Relaxed point defects in Bi2MgS4 (R-3m)

Each is one defect in a periodic cell, named by the atoms that it adds and removes. Nearby atoms may have rearranged, and its site needn't be the most stable one. Unless it was free, the lattice is the bulk crystal's, which may come from another functional.

One S vacancy (Bi18Mg9S35), relaxed in HSE06+D3(BJ):
62
Lattice="5.823 10.0857 0 -11.646 0 0 1.941 1.1206 12.0979" pbc="T T T"
Mg -5.827 3.36 0.027
Mg -1.939 3.383 0.016
Mg 1.943 3.384 0.012
Mg -3.863 6.715 0.016
Mg -0.004 6.721 0.004
Mg 3.859 6.709 0.017
Mg -1.921 10.077 0.012
Mg 1.917 10.073 0.017
S -9.691 1.129 1.349
S -1.901 1.125 1.346
S -5.799 7.877 1.346
S -5.81 1.115 1.353
S -7.762 4.496 1.353
S -3.847 4.503 1.355
S 0.011 4.479 1.44
S -1.938 7.856 1.44
S 1.988 7.871 1.442
Bi 0.001 2.118 3.206
Bi -3.988 9.028 3.206
Bi 3.977 9.02 3.206
Bi -7.765 2.241 3.293
Bi -3.875 2.239 3.29
Bi -5.822 5.611 3.29
Bi -1.947 5.6 3.287
Bi 1.942 5.597 3.284
Bi -0.005 8.969 3.284
S -1.917 3.313 4.701
S 1.945 3.328 4.703
S -5.803 3.374 4.716
S 0.011 6.73 4.723
S -3.912 6.769 4.701
S 3.926 6.762 4.702
S -1.968 10.106 4.703
S 1.996 10.104 4.702
S -9.746 1.097 7.41
S -5.834 1.116 7.407
S -1.922 1.114 7.404
S -7.773 4.475 7.407
S -3.895 4.475 7.428
S -0.021 4.472 7.427
S -1.96 7.832 7.427
S 1.934 7.841 7.414
S -5.819 7.864 7.404
Bi -7.765 2.241 8.829
Bi -3.88 2.236 8.843
Bi -5.826 5.607 8.843
Bi 1.94 5.604 8.844
Bi 0 8.963 8.844
Bi 3.891 8.97 8.844
Bi -0.004 2.244 8.865
Bi -1.945 5.601 8.872
Bi -3.882 8.96 8.865
S -5.839 3.353 10.732
S -1.964 3.346 10.764
S 1.931 3.37 10.766
S -3.907 6.712 10.764
S -0.011 6.717 10.752
S 3.857 6.711 10.755
S -1.939 10.073 10.766
S 1.917 10.07 10.755
S 5.788 10.066 10.773
Mg -9.698 1.125 12.07
